Relaxed surfaces of Cu3Pt4 (R-3m)

Miller indices refer to the conventional cell with roughly a = 2.7 Å, c = 45.4 Å. A slab's termination, or an adsorbate's site, needn't be the most stable one. Unless it was free, the lattice is the bulk crystal's, which may come from another functional.

A (10-17) slab (15 Cu and 20 Pt atoms), relaxed in r2SCAN+rVV10:
35
Lattice="2.7109 0 0 -1.3555 16.0344 0 0 0 23.1354" pbc="T T F"
Pt 0 4.456 7.127
Cu 1.355 6.749 7.137
Pt 0 8.997 7.142
Pt 1.355 2.058 7.184
Cu 1.355 11.307 7.179
Pt 0 13.553 7.19
Cu 1.355 15.857 7.235
Pt 1.355 5.303 9.322
Cu 0 7.543 9.313
Pt 1.355 9.807 9.34
Cu 1.355 0.539 9.397
Cu 0 12.064 9.354
Pt 1.355 14.322 9.397
Pt 0 2.752 9.456
Pt 0 6.091 11.495
Cu 1.355 8.325 11.51
Pt 0 10.577 11.538
Cu 0 1.293 11.625
Pt 1.355 3.527 11.64
Cu 1.355 12.826 11.568
Pt 0 15.076 11.598
Pt 1.355 6.866 13.679
Cu 0 9.079 13.739
Pt 1.355 11.33 13.739
Cu 1.355 2.075 13.823
Pt 0 4.314 13.814
Cu 0 13.589 13.781
Pt 1.355 15.846 13.795
Cu 1.355 9.796 15.901
Pt 0 12.1 15.946
Pt 1.355 0.621 15.994
Cu 0 2.868 15.998
Pt 1.355 5.162 16.009
Pt 0 7.56 15.951
Cu 1.355 14.346 15.956

A (0001) slab (3 Cu and 4 Pt atoms), relaxed in r2SCAN+rVV10:
7
Lattice="2.7109 0 0 -1.3555 2.3477 0 0 0 26.8745" pbc="T T F"
Pt 0 0 7.106
Cu 0 1.565 9.205
Pt 1.355 0.783 11.323
Cu 0 0 13.437
Pt 0 1.565 15.552
Cu 1.355 0.783 17.67
Pt 0 0 19.768

A (2 0 -2 11) slab (30 Cu and 40 Pt atoms), relaxed in r2SCAN+rVV10 with the first 26 atoms held:
70
Lattice="2.7109 0 0 -1.3555 31.3446 0 0 0 25.3353" pbc="T T F"
Pt 1.355 18.887 10.668
Cu 0 21.137 10.839
Pt 1.355 23.368 11.016
Pt 0 25.905 11.105
Cu 1.355 28.137 11.282
Pt 0 30.387 11.453
Cu 0 1.29 11.625
Pt 1.355 3.537 11.797
Cu 0 5.787 11.968
Pt 1.355 8.018 12.145
Pt 0 10.555 12.234
Cu 1.355 12.787 12.41
Pt 0 15.037 12.582
Cu 1.355 17.284 12.754
Pt 0 19.532 12.926
Cu 1.355 21.781 13.097
Pt 0 24.013 13.273
Pt 1.355 26.55 13.363
Cu 0 28.782 13.539
Pt 1.355 31.031 13.71
Cu 1.355 1.934 13.882
Pt 0 4.182 14.054
Cu 1.355 6.431 14.226
Pt 0 8.663 14.402
Pt 1.355 11.2 14.491
Cu 0 13.432 14.668
Pt 1.355 2.46 7.3
Cu 0 0.275 7.447
Cu 0 4.705 7.5
Pt 1.355 6.917 7.602
Pt 0 9.302 7.731
Cu 1.355 11.56 7.913
Pt 0 13.782 8.085
Cu 1.355 16.062 8.268
Pt 0 18.293 8.413
Cu 1.355 20.582 8.622
Pt 0 22.809 8.717
Pt 1.355 25.214 8.845
Cu 0 27.491 9.032
Pt 1.355 29.713 9.149
Cu 1.355 0.679 9.459
Pt 0 2.953 9.561
Cu 1.355 5.201 9.703
Pt 0 7.403 9.917
Pt 1.355 9.955 9.994
Cu 0 12.174 10.159
Pt 1.355 14.416 10.34
Cu 0 16.656 10.486
Pt 1.355 15.661 14.824
Cu 0 17.901 15.012
Pt 1.355 20.144 15.166
Cu 0 22.388 15.346
Pt 1.355 24.607 15.514
Pt 0 27.169 15.586
Cu 1.355 29.382 15.794
Pt 1.355 0.323 15.924
Cu 0 2.597 16.234
Pt 1.355 4.869 16.305
Cu 0 7.09 16.483
Pt 1.355 9.359 16.663
Pt 0 11.761 16.791
Cu 1.355 13.984 16.887
Pt 0 16.266 17.08
Cu 1.355 18.494 17.231
Pt 0 20.773 17.421
Cu 1.355 22.992 17.591
Pt 0 25.247 17.777
Pt 1.355 27.619 17.901
Cu 0 29.814 17.985
Pt 0 0.659 18.173

A (2 0 -2 11) slab (30 Cu and 40 Pt atoms), relaxed in r2SCAN+rVV10 with the first 26 atoms held:
70
Lattice="2.7109 0 0 -1.3555 31.3446 0 0 0 25.3359" pbc="T T F"
Cu 0 0 10.668
Pt 1.355 2.248 10.84
Cu 0 4.497 11.011
Pt 1.355 6.729 11.188
Pt 0 9.266 11.277
Cu 1.355 11.497 11.454
Pt 0 13.747 11.625
Cu 1.355 15.995 11.797
Pt 0 18.242 11.969
Cu 1.355 20.492 12.14
Pt 0 22.723 12.317
Pt 1.355 25.261 12.406
Cu 0 27.492 12.582
Pt 1.355 29.742 12.754
Cu 1.355 0.645 12.926
Pt 0 2.892 13.097
Cu 1.355 5.142 13.269
Pt 0 7.374 13.445
Pt 1.355 9.911 13.534
Cu 0 12.142 13.711
Pt 1.355 14.392 13.882
Cu 0 16.639 14.054
Pt 1.355 18.887 14.226
Cu 0 21.137 14.398
Pt 1.355 23.368 14.574
Pt 0 25.905 14.663
Pt 0 12.69 7.171
Cu 1.355 14.886 7.348
Pt 0 17.091 7.479
Cu 1.355 19.354 7.672
Pt 0 21.577 7.771
Pt 1.355 23.969 7.907
Cu 0 26.236 8.08
Pt 1.355 28.461 8.255
Cu 0 30.743 8.438
Pt 0 1.627 8.59
Cu 1.355 3.916 8.786
Pt 0 6.139 8.886
Pt 1.355 8.537 9.015
Cu 0 10.795 9.091
Pt 1.355 13.086 9.413
Cu 0 15.379 9.545
Pt 1.355 17.64 9.736
Cu 0 19.89 9.872
Pt 1.355 22.093 10.088
Pt 0 24.648 10.165
Cu 1.355 26.866 10.329
Pt 0 29.109 10.51
Cu 1.355 28.102 14.858
Pt 0 30.343 14.996
Cu 0 1.24 15.18
Pt 1.355 3.486 15.337
Cu 0 5.728 15.518
Pt 1.355 7.948 15.686
Pt 0 10.511 15.763
Cu 1.355 12.741 15.872
Pt 0 15.025 16.195
Cu 1.355 17.248 16.284
Pt 0 19.541 16.475
Cu 1.355 21.767 16.646
Pt 0 24.037 16.837
Pt 1.355 26.434 16.976
Cu 0 28.659 17.065
Pt 1.355 30.938 17.253
Cu 1.355 1.819 17.4
Pt 0 4.09 17.595
Cu 1.355 6.302 17.755
Cu 0 13.072 17.889
Pt 0 8.542 17.96
Pt 1.355 10.903 18.082

A (2 0 -2 11) slab (30 Cu and 40 Pt atoms), relaxed in r2SCAN+rVV10:
70
Lattice="2.7109 0 0 -1.3555 31.3446 0 0 0 25.418" pbc="T T F"
Pt 1.355 6.241 7.246
Cu 0 8.447 7.413
Pt 1.355 10.645 7.589
Cu 0 12.903 7.779
Pt 1.355 15.121 7.925
Cu 0 17.391 8.106
Pt 1.355 19.611 8.175
Pt 0 21.997 8.241
Cu 1.355 24.273 8.382
Pt 0 26.509 8.512
Cu 1.355 28.807 8.688
Pt 0 31.044 8.83
Cu 0 1.99 9.026
Pt 1.355 4.213 9.101
Pt 0 6.743 9.485
Cu 1.355 8.99 9.646
Pt 0 11.242 9.848
Cu 1.355 13.481 10.005
Pt 0 15.719 10.181
Cu 1.355 17.956 10.31
Pt 0 20.153 10.487
Pt 1.355 22.695 10.485
Cu 0 24.923 10.601
Pt 1.355 27.173 10.756
Cu 0 29.421 10.904
Pt 0 0.323 11.083
Cu 1.355 2.574 11.218
Pt 0 4.769 11.456
Pt 1.355 7.372 11.708
Cu 0 9.597 11.901
Pt 1.355 11.837 12.096
Cu 0 14.078 12.258
Pt 1.355 16.317 12.424
Cu 0 18.558 12.576
Pt 1.355 20.779 12.715
Pt 0 23.337 12.703
Cu 1.355 25.558 12.842
Pt 0 27.798 12.994
Cu 1.355 30.038 13.16
Pt 1.355 0.934 13.322
Cu 0 3.174 13.517
Pt 1.355 5.399 13.71
Pt 0 8.002 13.962
Cu 1.355 10.197 14.2
Pt 0 12.448 14.335
Cu 1.355 14.694 14.514
Pt 0 16.942 14.662
Cu 1.355 19.193 14.817
Pt 0 21.42 14.933
Pt 1.355 23.962 14.931
Cu 0 26.159 15.108
Pt 1.355 28.397 15.237
Cu 0 30.634 15.413
Pt 0 1.529 15.57
Cu 1.355 3.781 15.772
Pt 0 6.028 15.933
Pt 1.355 8.558 16.317
Cu 0 10.781 16.392
Pt 1.355 13.071 16.588
Cu 0 15.309 16.73
Pt 1.355 17.606 16.906
Cu 0 19.843 17.036
Pt 1.355 22.118 17.177
Pt 0 24.504 17.243
Cu 1.355 26.724 17.312
Pt 0 28.994 17.493
Cu 1.355 31.212 17.639
Pt 1.355 2.126 17.829
Cu 0 4.324 18.005
Pt 1.355 6.529 18.172

A (1 0 -1 10) slab (15 Cu and 20 Pt atoms), relaxed in r2SCAN+rVV10:
35
Lattice="2.7109 0 0 0 16.9805 0 0 0 24.2191" pbc="T T F"
Pt 0 5.453 7.181
Cu 1.355 3.305 7.375
Pt 0 1.102 7.697
Cu 1.355 15.899 7.979
Pt 0 13.659 8.265
Cu 1.355 11.468 8.533
Pt 0 9.257 8.802
Pt 1.355 6.84 9.046
Cu 0 4.557 9.522
Pt 1.355 2.261 9.756
Cu 0 0.013 10.051
Pt 1.355 14.751 10.342
Cu 0 12.528 10.63
Pt 1.355 10.326 10.896
Pt 0 7.786 11.229
Cu 1.355 5.589 11.497
Pt 0 3.334 11.817
Cu 1.355 1.082 12.11
Pt 0 15.811 12.402
Cu 1.355 13.556 12.722
Pt 0 11.359 12.99
Pt 1.355 8.819 13.323
Cu 0 6.617 13.589
Pt 1.355 4.394 13.877
Cu 0 2.151 14.168
Pt 1.355 16.883 14.463
Cu 0 14.587 14.697
Pt 1.355 12.305 15.173
Pt 0 9.887 15.418
Cu 1.355 7.676 15.686
Pt 0 5.486 15.954
Cu 1.355 3.245 16.24
Pt 0 1.062 16.522
Cu 1.355 15.839 16.845
Pt 0 13.692 17.038

A (10-14) slab (30 Cu and 40 Pt atoms), relaxed in r2SCAN+rVV10:
70
Lattice="2.7109 0 0 0 30.7827 0 0 0 25.7132" pbc="T T F"
Cu 0 0.3 7.435
Pt 1.355 2.479 7.537
Pt 1.355 17.962 7.546
Cu 0 4.684 7.906
Cu 0 20.12 7.913
Pt 1.355 22.291 8.149
Pt 1.355 6.865 8.155
Pt 0 9.221 8.386
Pt 0 24.636 8.383
Cu 1.355 11.452 8.698
Cu 1.355 26.864 8.705
Pt 0 13.649 8.996
Pt 0 29.059 8.964
Cu 1.355 15.906 9.261
Cu 1.355 0.549 9.489
Pt 0 2.798 9.839
Pt 0 18.139 9.823
Cu 1.355 20.389 10.139
Cu 1.355 5.013 10.154
Pt 0 7.184 10.503
Pt 0 22.57 10.498
Pt 1.355 9.713 10.683
Pt 1.355 25.103 10.682
Cu 0 11.925 10.971
Cu 0 27.307 10.972
Pt 1.355 14.162 11.283
Pt 1.355 29.513 11.308
Cu 0 0.969 11.724
Cu 0 16.362 11.685
Pt 1.355 3.196 12.128
Pt 1.355 18.586 12.098
Cu 0 20.806 12.443
Cu 0 5.41 12.467
Pt 1.355 7.613 12.772
Pt 1.355 23.007 12.768
Pt 0 10.166 12.941
Pt 0 25.555 12.945
Cu 1.355 12.368 13.246
Cu 1.355 27.756 13.27
Pt 0 14.583 13.585
Pt 0 29.975 13.616
Cu 1.355 1.417 14.028
Cu 1.355 16.809 13.989
Pt 0 3.617 14.43
Pt 0 19.048 14.405
Cu 1.355 5.854 14.742
Cu 1.355 21.254 14.741
Pt 0 8.066 15.03
Pt 0 23.459 15.031
Pt 1.355 10.595 15.21
Pt 1.355 25.992 15.216
Cu 0 12.766 15.559
Cu 0 28.173 15.575
Pt 1.355 14.981 15.874
Pt 1.355 30.423 15.891
Cu 0 17.23 16.224
Cu 0 1.873 16.452
Pt 1.355 4.129 16.717
Pt 1.355 19.502 16.75
Cu 0 6.327 17.015
Cu 0 21.697 17.008
Pt 1.355 8.558 17.327
Pt 1.355 23.925 17.33
Pt 0 10.913 17.559
Pt 0 26.27 17.564
Cu 1.355 13.095 17.807
Cu 1.355 28.441 17.8
Pt 0 15.299 18.176
Pt 0 30.6 18.167
Cu 1.355 17.479 18.278

A (10-11) slab (15 Cu and 20 Pt atoms), relaxed in r2SCAN+rVV10:
35
Lattice="2.7109 0 0 -1.3555 15.09 0 0 0 25.6" pbc="T T F"
Cu 1.355 4.417 7.477
Pt 0 13.129 7.528
Pt 0 6.541 7.838
Cu 0 0.125 8.174
Pt 1.355 8.802 8.399
Pt 1.355 2.224 8.74
Cu 0 10.94 8.987
Cu 0 4.35 9.56
Pt 1.355 13.061 9.821
Pt 1.355 6.477 10.212
Cu 1.355 0.143 10.453
Pt 0 8.95 10.751
Pt 0 2.27 11.118
Cu 1.355 11.051 11.44
Cu 1.355 4.422 11.836
Pt 0 13.195 12.137
Pt 0 6.55 12.525
Cu 0 0.244 12.8
Pt 1.355 9.027 13.075
Pt 1.355 2.382 13.463
Cu 0 11.155 13.764
Cu 0 4.526 14.16
Pt 1.355 13.307 14.482
Pt 1.355 6.627 14.849
Cu 1.355 0.344 15.147
Pt 0 9.1 15.388
Pt 0 2.516 15.779
Cu 1.355 11.227 16.04
Cu 1.355 4.637 16.613
Pt 0 13.353 16.86
Pt 0 6.775 17.201
Cu 0 0.362 17.426
Pt 1.355 9.036 17.762
Pt 1.355 2.448 18.072
Cu 0 11.16 18.123

A (1 0 -1 16) slab (18 Cu and 24 Pt atoms), relaxed in r2SCAN+rVV10:
42
Lattice="2.7109 0 0 0 19.5927 0 0 0 27.7244" pbc="T T F"
Pt 0 4.699 7.242
Cu 1.355 2.636 7.926
Pt 0 0.529 8.677
Pt 1.355 6.307 8.908
Cu 1.355 18.062 9.438
Cu 0 4.197 9.718
Pt 0 15.946 10.195
Pt 1.355 2.059 10.469
Pt 0 7.872 10.577
Cu 1.355 13.893 10.919
Cu 0 19.531 11.221
Cu 1.355 5.772 11.429
Pt 0 11.809 11.605
Pt 1.355 17.418 12.009
Pt 0 3.617 12.216
Pt 1.355 9.47 12.265
Cu 0 15.332 12.803
Cu 1.355 1.474 12.992
Cu 0 7.345 13.141
Pt 1.355 13.259 13.494
Pt 0 18.914 13.775
Pt 1.355 5.179 13.949
Pt 0 10.835 14.23
Cu 1.355 16.749 14.583
Cu 0 3.027 14.733
Cu 1.355 8.761 14.922
Pt 1.355 0.884 15.508
Pt 0 14.624 15.459
Pt 0 6.676 15.715
Pt 1.355 12.284 16.119
Cu 0 18.321 16.295
Cu 1.355 4.563 16.503
Cu 0 10.201 16.805
Pt 1.355 16.222 17.147
Pt 0 2.442 17.256
Pt 1.355 8.148 17.53
Cu 1.355 0.304 18.007
Cu 0 6.032 18.287
Pt 0 17.786 18.817
Pt 1.355 3.972 19.047
Cu 0 1.865 19.799
Pt 1.355 19.394 20.483

A (10-14) slab (15 Cu and 20 Pt atoms), relaxed in r2SCAN+rVV10 with the first 13 atoms held:
35
Lattice="2.7109 0 0 0 15.3914 0 0 0 25.3769" pbc="T T F"
Pt 1.355 9.674 10.695
Cu 0 11.886 11.035
Pt 1.355 14.117 11.371
Cu 0 0.955 11.707
Pt 1.355 3.184 12.044
Cu 0 5.415 12.379
Pt 1.355 7.627 12.719
Pt 0 10.151 12.994
Cu 1.355 12.364 13.334
Pt 0 14.595 13.67
Cu 1.355 1.432 14.006
Pt 0 3.661 14.342
Cu 1.355 5.892 14.678
Cu 0 0.244 7.457
Pt 1.355 2.43 7.477
Cu 0 4.649 7.834
Pt 1.355 6.841 8.099
Pt 0 9.201 8.388
Cu 1.355 11.434 8.749
Pt 0 13.627 9.025
Cu 1.355 0.507 9.499
Pt 0 2.759 9.77
Cu 1.355 4.985 10.071
Pt 0 7.159 10.447
Pt 0 8.086 15
Pt 1.355 10.62 15.258
Cu 0 12.808 15.631
Pt 1.355 15.071 15.925
Cu 0 1.916 16.398
Pt 1.355 4.162 16.638
Cu 0 6.348 16.973
Pt 1.355 8.572 17.309
Pt 0 10.922 17.603
Cu 1.355 13.099 17.853
Pt 0 15.266 18.193

A (0 1 -1 26) slab (24 Cu and 32 Pt atoms), relaxed in r2SCAN+rVV10:
56
Lattice="2.7109 0 0 0 25.3197 0 0 0 28.581" pbc="T T F"
Pt 0 23.153 7.255
Cu 0 0.211 8.072
Pt 1.355 21.239 8.535
Pt 0 2.873 8.775
Cu 1.355 23.749 9.367
Cu 0 5.25 9.633
Pt 0 19.337 9.819
Pt 1.355 1.002 10.128
Pt 0 7.854 10.314
Cu 0 21.86 10.663
Cu 1.355 3.482 10.934
Cu 0 10.272 11.044
Pt 1.355 17.451 11.159
Pt 0 24.426 11.491
Pt 1.355 6.014 11.727
Pt 0 12.847 11.737
Cu 1.355 19.968 11.963
Cu 0 1.616 12.301
Pt 0 15.504 12.393
Cu 1.355 8.478 12.45
Pt 1.355 22.502 12.797
Pt 0 4.143 13.107
Pt 1.355 10.971 13.123
Cu 0 18.046 13.297
Cu 1.355 25.033 13.64
Cu 0 6.62 13.959
Pt 1.355 13.733 13.988
Pt 0 20.584 14.127
Pt 1.355 2.251 14.454
Pt 0 9.102 14.593
Cu 1.355 16.215 14.622
Cu 0 23.121 14.941
Cu 1.355 4.789 15.284
Pt 0 11.864 15.458
Pt 1.355 18.692 15.474
Pt 0 0.333 15.784
Cu 0 14.357 16.131
Pt 1.355 7.331 16.188
Cu 1.355 21.219 16.28
Cu 0 2.867 16.618
Pt 1.355 9.988 16.844
Pt 0 16.821 16.854
Pt 1.355 23.728 17.09
Pt 0 5.384 17.422
Cu 1.355 12.563 17.537
Cu 0 19.353 17.647
Cu 1.355 0.975 17.918
Pt 1.355 14.981 18.267
Pt 0 21.833 18.453
Pt 1.355 3.498 18.762
Cu 1.355 17.585 18.948
Cu 0 24.406 19.214
Pt 1.355 19.962 19.806
Pt 0 1.596 20.046
Cu 1.355 22.624 20.509
Pt 1.355 25.002 21.326

A (0 1 -1 14) slab (18 Cu and 24 Pt atoms), relaxed in r2SCAN+rVV10:
42
Lattice="2.7109 0 0 0 18.6314 0 0 0 23.8688" pbc="T T F"
Cu 0 2.43 7.246
Pt 0 5.187 7.211
Pt 0 13.218 7.241
Pt 0 18.503 7.2
Pt 0 7.944 7.257
Cu 0 10.472 7.326
Cu 0 15.755 7.284
Cu 1.355 1.107 9.043
Pt 1.355 3.733 9.014
Pt 1.355 17.105 9.047
Cu 1.355 9.204 9.126
Pt 1.355 11.833 9.093
Cu 1.355 14.46 9.085
Pt 1.355 6.626 9.185
Pt 0 2.356 10.903
Cu 0 18.366 10.926
Pt 0 10.476 11.013
Cu 0 13.099 10.978
Pt 0 15.732 10.954
Pt 0 5.232 11.071
Cu 0 7.845 11.051
Pt 1.355 0.974 12.797
Cu 1.355 16.993 12.818
Cu 1.355 6.472 12.942
Pt 1.355 9.106 12.914
Cu 1.355 11.739 12.891
Pt 1.355 14.362 12.856
Pt 1.355 3.851 12.966
Cu 0 15.634 14.743
Pt 0 18.212 14.684
Cu 0 5.1 14.826
Pt 0 7.733 14.822
Cu 0 10.378 14.784
Pt 0 13.005 14.776
Pt 0 2.473 14.854
Cu 1.355 14.365 16.543
Cu 1.355 3.776 16.623
Cu 1.355 9.082 16.585
Pt 1.355 11.62 16.628
Pt 1.355 16.894 16.611
Pt 1.355 1.019 16.658
Pt 1.355 6.335 16.668

A (1 0 -1 22) slab (21 Cu and 28 Pt atoms), relaxed in r2SCAN+rVV10 with the first 31 atoms held:
49
Lattice="2.7109 0 0 0 22.8802 0 0 0 29.9272" pbc="T T F"
Pt 0 19.133 11.4
Pt 1.355 9.467 11.749
Cu 0 0 11.871
Pt 0 3.748 12.342
Cu 1.355 17.15 12.477
Cu 0 7.497 12.812
Pt 1.355 20.899 12.946
Pt 0 11.234 13.295
Cu 1.355 1.767 13.417
Pt 0 15.18 13.54
Pt 1.355 5.514 13.888
Cu 0 18.916 14.023
Cu 1.355 9.263 14.358
Pt 0 22.666 14.493
Pt 1.355 13 14.841
Cu 0 3.533 14.964
Pt 1.355 16.946 15.086
Pt 0 7.281 15.435
Cu 1.355 20.683 15.569
Cu 0 11.03 15.904
Pt 1.355 1.552 16.039
Pt 0 14.767 16.388
Cu 1.355 5.3 16.51
Pt 0 18.713 16.632
Pt 1.355 9.047 16.981
Cu 0 22.45 17.116
Cu 1.355 12.797 17.45
Pt 0 3.319 17.585
Cu 0 7.066 18.056
Pt 1.355 20.479 18.178
Pt 0 10.814 18.527
Pt 0 4.156 7.287
Cu 1.355 2.191 8.233
Pt 1.355 5.981 8.723
Pt 0 0.194 9.276
Cu 0 3.997 9.8
Pt 0 7.742 10.199
Cu 1.355 21.13 10.327
Pt 1.355 1.975 10.818
Cu 1.355 5.773 11.3
Cu 1.355 1.293 18.627
Pt 1.355 5.091 19.109
Cu 1.355 8.817 19.6
Pt 0 22.205 19.729
Cu 0 3.069 20.128
Pt 0 6.872 20.652
Pt 1.355 1.086 21.204
Cu 1.355 4.875 21.694
Pt 0 2.91 22.64

A (10-13) slab (42 Cu and 56 Pt atoms), relaxed in r2SCAN+rVV10:
98
Lattice="2.7109 0 0 -1.3555 45.7544 0 0 0 24.9229" pbc="T T F"
Pt 0 32.2 7.233
Pt 0 21.253 7.305
Cu 0 10.392 7.64
Pt 1.355 23.562 7.589
Cu 1.355 34.334 7.715
Pt 1.355 12.564 7.765
Cu 1.355 45.242 7.79
Pt 1.355 1.66 7.956
Cu 0 25.717 8.037
Pt 0 36.485 8.07
Cu 0 14.753 8.211
Cu 0 3.842 8.423
Pt 1.355 38.81 8.425
Pt 1.355 27.872 8.465
Pt 1.355 16.905 8.649
Pt 1.355 6.002 8.799
Cu 0 30.09 8.861
Cu 0 41.012 8.868
Cu 0 19.108 8.984
Pt 0 8.338 9.097
Pt 1.355 43.181 9.259
Pt 1.355 32.279 9.521
Pt 1.355 21.259 9.603
Cu 1.355 10.592 9.688
Pt 0 23.82 9.925
Cu 0 45.414 9.858
Cu 0 34.496 9.964
Pt 0 12.836 10.073
Pt 0 1.882 10.27
Cu 1.355 26.015 10.334
Pt 1.355 36.648 10.433
Cu 1.355 15.053 10.502
Cu 1.355 4.095 10.678
Pt 0 28.227 10.781
Pt 0 39.156 10.751
Pt 0 17.264 10.965
Pt 0 6.266 11.155
Cu 1.355 41.344 11.158
Cu 1.355 30.401 11.288
Cu 1.355 19.431 11.435
Pt 1.355 8.762 11.467
Pt 0 43.532 11.619
Pt 0 32.592 11.819
Cu 0 10.959 11.93
Pt 0 21.605 11.884
Cu 1.355 45.738 12.121
Pt 1.355 24.145 12.202
Cu 1.355 34.79 12.295
Pt 1.355 13.171 12.363
Pt 1.355 2.2 12.56
Cu 0 26.337 12.627
Pt 0 36.981 12.721
Cu 0 15.389 12.802
Cu 0 4.413 12.993
Pt 1.355 39.521 13.039
Pt 1.355 28.534 13.104
Pt 1.355 17.595 13.304
Pt 1.355 6.61 13.456
Cu 0 41.695 13.488
Cu 0 30.725 13.635
Pt 0 9.106 13.768
Cu 0 19.783 13.765
Pt 1.355 43.862 13.958
Pt 1.355 32.899 14.142
Cu 1.355 11.276 14.245
Pt 1.355 21.97 14.172
Cu 1.355 0.319 14.421
Pt 0 24.478 14.49
Cu 0 35.111 14.589
Pt 0 13.49 14.653
Pt 0 2.535 14.85
Cu 1.355 26.63 14.959
Pt 1.355 37.307 14.998
Cu 1.355 15.712 15.065
Cu 1.355 4.78 15.235
Pt 0 39.867 15.32
Pt 0 28.847 15.402
Pt 0 17.946 15.664
Pt 0 7.034 15.826
Cu 1.355 42.018 15.939
Pt 1.355 9.37 16.124
Cu 1.355 20.114 16.055
Cu 1.355 31.036 16.062
Pt 0 44.221 16.274
Cu 0 11.53 16.5
Pt 0 22.316 16.498
Pt 0 33.254 16.458
Cu 0 0.619 16.711
Pt 1.355 24.641 16.853
Cu 1.355 35.409 16.886
Pt 1.355 13.711 16.967
Cu 0 15.885 17.133
Pt 1.355 2.808 17.158
Cu 0 26.792 17.208
Cu 0 4.98 17.283
Pt 0 37.564 17.333
Pt 1.355 39.873 17.618
Pt 1.355 28.926 17.69
